Relaxed structures from a DFT study of NH2 adsorbed on Ir(111) precovered with 1.9 (EtCp) per nm²

They can include metastable forms and reference structures, such as a clean host or a free molecule. Learned potentials proposed many of the starting structures, and made any amorphous part.

A slab (C21H27Ir150), relaxed in rev-vdW-DF2 with the first 100 atoms held:
198
Lattice="13.643 0 0 -6.8215 11.8152 0 0 0 30" pbc="T T F"
Ir 1.364 0.788 6
Ir 4.093 0.788 6
Ir 6.821 0.788 6
Ir 9.55 0.788 6
Ir 12.279 0.788 6
Ir 0 3.151 6
Ir 2.729 3.151 6
Ir 5.457 3.151 6
Ir 8.186 3.151 6
Ir 10.914 3.151 6
Ir -1.364 5.514 6
Ir 1.364 5.514 6
Ir 4.093 5.514 6
Ir 6.822 5.514 6
Ir 9.55 5.514 6
Ir -2.729 7.877 6
Ir 0 7.877 6
Ir 2.729 7.877 6
Ir 5.457 7.877 6
Ir 8.186 7.877 6
Ir -4.093 10.24 6
Ir -1.364 10.24 6
Ir 1.364 10.24 6
Ir 4.093 10.24 6
Ir 6.822 10.24 6
Ir 0 0 8.228
Ir 2.729 0 8.228
Ir 5.457 0 8.228
Ir 8.186 0 8.228
Ir 10.914 0 8.228
Ir -1.364 2.363 8.228
Ir 1.364 2.363 8.228
Ir 4.093 2.363 8.228
Ir 6.822 2.363 8.228
Ir 9.55 2.363 8.228
Ir -2.729 4.726 8.228
Ir 0 4.726 8.228
Ir 2.729 4.726 8.228
Ir 5.457 4.726 8.228
Ir 8.186 4.726 8.228
Ir -4.093 7.089 8.228
Ir -1.364 7.089 8.228
Ir 1.364 7.089 8.228
Ir 4.093 7.089 8.228
Ir 6.821 7.089 8.228
Ir -5.457 9.452 8.228
Ir -2.729 9.452 8.228
Ir 0 9.452 8.228
Ir 2.729 9.452 8.228
Ir 5.457 9.452 8.228
Ir 0 1.575 10.456
Ir 2.729 1.575 10.456
Ir 5.457 1.575 10.456
Ir 8.186 1.575 10.456
Ir 10.914 1.575 10.456
Ir -1.364 3.938 10.456
Ir 1.364 3.938 10.456
Ir 4.093 3.938 10.456
Ir 6.822 3.938 10.456
Ir 9.55 3.938 10.456
Ir -2.729 6.301 10.456
Ir 0 6.301 10.456
Ir 2.729 6.301 10.456
Ir 5.457 6.301 10.456
Ir 8.186 6.301 10.456
Ir -4.093 8.665 10.456
Ir -1.364 8.665 10.456
Ir 1.364 8.665 10.456
Ir 4.093 8.665 10.456
Ir 6.821 8.665 10.456
Ir -5.457 11.027 10.456
Ir -2.729 11.027 10.456
Ir 0 11.027 10.456
Ir 2.729 11.027 10.456
Ir 5.457 11.027 10.456
Ir 1.364 0.788 12.684
Ir 4.093 0.788 12.684
Ir 6.821 0.788 12.684
Ir 9.55 0.788 12.684
Ir 12.279 0.788 12.684
Ir 0 3.151 12.684
Ir 2.729 3.151 12.684
Ir 5.457 3.151 12.684
Ir 8.186 3.151 12.684
Ir 10.914 3.151 12.684
Ir -1.364 5.514 12.684
Ir 1.364 5.514 12.684
Ir 4.093 5.514 12.684
Ir 6.822 5.514 12.684
Ir 9.55 5.514 12.684
Ir -2.729 7.877 12.684
Ir 0 7.877 12.684
Ir 2.729 7.877 12.684
Ir 5.457 7.877 12.684
Ir 8.186 7.877 12.684
Ir -4.093 10.24 12.684
Ir -1.364 10.24 12.684
Ir 1.364 10.24 12.684
Ir 4.093 10.24 12.684
Ir 6.822 10.24 12.684
Ir 0.009 0.009 14.898
Ir 2.729 0.013 14.906
Ir -1.348 2.353 14.907
Ir 1.368 2.358 14.916
Ir 4.072 2.35 14.92
Ir 6.819 2.361 14.89
Ir 9.55 2.364 14.89
Ir -2.725 4.73 14.89
Ir 0.008 4.723 14.902
Ir 2.724 4.722 14.902
Ir 5.458 4.737 14.901
Ir 8.188 4.751 14.913
Ir -1.361 7.098 14.904
Ir 1.369 7.11 14.921
Ir 4.097 7.089 14.899
Ir 6.825 7.093 14.913
Ir 9.537 7.085 14.901
Ir -2.726 9.449 14.906
Ir 2.716 9.442 14.909
Ir 5.474 9.449 14.914
Ir 8.177 9.447 14.912
Ir 0.004 9.452 14.915
Ir -1.355 11.812 14.902
Ir 1.351 11.8 14.901
Ir 4.094 11.811 14.892
Ir -4.069 8.675 17.047
Ir -5.45 11.021 17.045
Ir -2.742 11.035 17.048
Ir 2.758 11.049 17.047
Ir 5.475 1.585 17.066
Ir 8.191 1.596 17.069
Ir 10.893 1.568 17.074
Ir 6.828 3.907 17.051
Ir 9.564 3.928 17.07
Ir -1.395 3.954 17.051
Ir 4.114 3.951 17.059
Ir -2.722 6.283 17.07
Ir -0.009 6.276 17.058
Ir 2.741 6.298 17.07
Ir 4.077 8.673 17.051
Ir 5.434 11.039 17.063
Ir 1.37 3.96 17.153
Ir 5.446 6.285 17.154
Ir -1.38 8.638 17.16
Ir -0.008 11.054 17.248
Ir -0.033 1.572 17.252
Ir 2.762 1.585 17.331
Ir 8.202 6.269 17.32
Ir 1.384 8.639 17.325
Ir 6.813 8.692 17.26
C 1.331 3.354 19.193
C 5.952 6.609 19.197
C -0.851 8.951 19.198
C 0.554 1.091 19.303
C 2.041 1.075 19.34
C 0.131 2.464 19.251
C 7.34 6.038 19.349
C 8.284 7.129 19.336
C 6.127 8.094 19.256
C 7.529 8.412 19.303
C 1.462 9.545 19.329
C -0.72 10.437 19.25
C 0.669 10.803 19.297
C 2.519 2.437 19.353
C 0.556 8.422 19.352
H 5.29 1.597 19.548
H 9.511 4.155 19.546
H 2.731 6.5 19.535
H -0.828 2.818 19.634
H 4.127 3.828 19.638
H 6.975 3.936 19.591
H 5.344 8.747 19.646
H -1.526 11.067 19.626
H -0.042 0.281 19.728
H 0.221 6.331 19.696
H 7.94 9.325 19.736
H 1.051 11.731 19.727
H 2.582 0.238 19.787
H 1.317 4.239 19.842
H 5.18 6.177 19.849
H 9.28 7.071 19.777
H -1.613 8.497 19.848
H 2.462 9.527 19.766
C 7.498 4.754 20.13
C 3.695 2.945 20.156
C 0.76 7.173 20.177
C 4.794 1.945 20.477
C 8.917 4.323 20.466
C 2.202 6.781 20.469
H 2.764 7.604 20.937
H 4.401 1.065 21.01
H 8.911 3.377 21.027
H 5.567 2.407 21.11
H 3.27 3.336 21.103
H 6.927 4.9 21.07
H 9.444 5.079 21.069
H 0.232 7.354 21.136
H 2.242 5.918 21.151
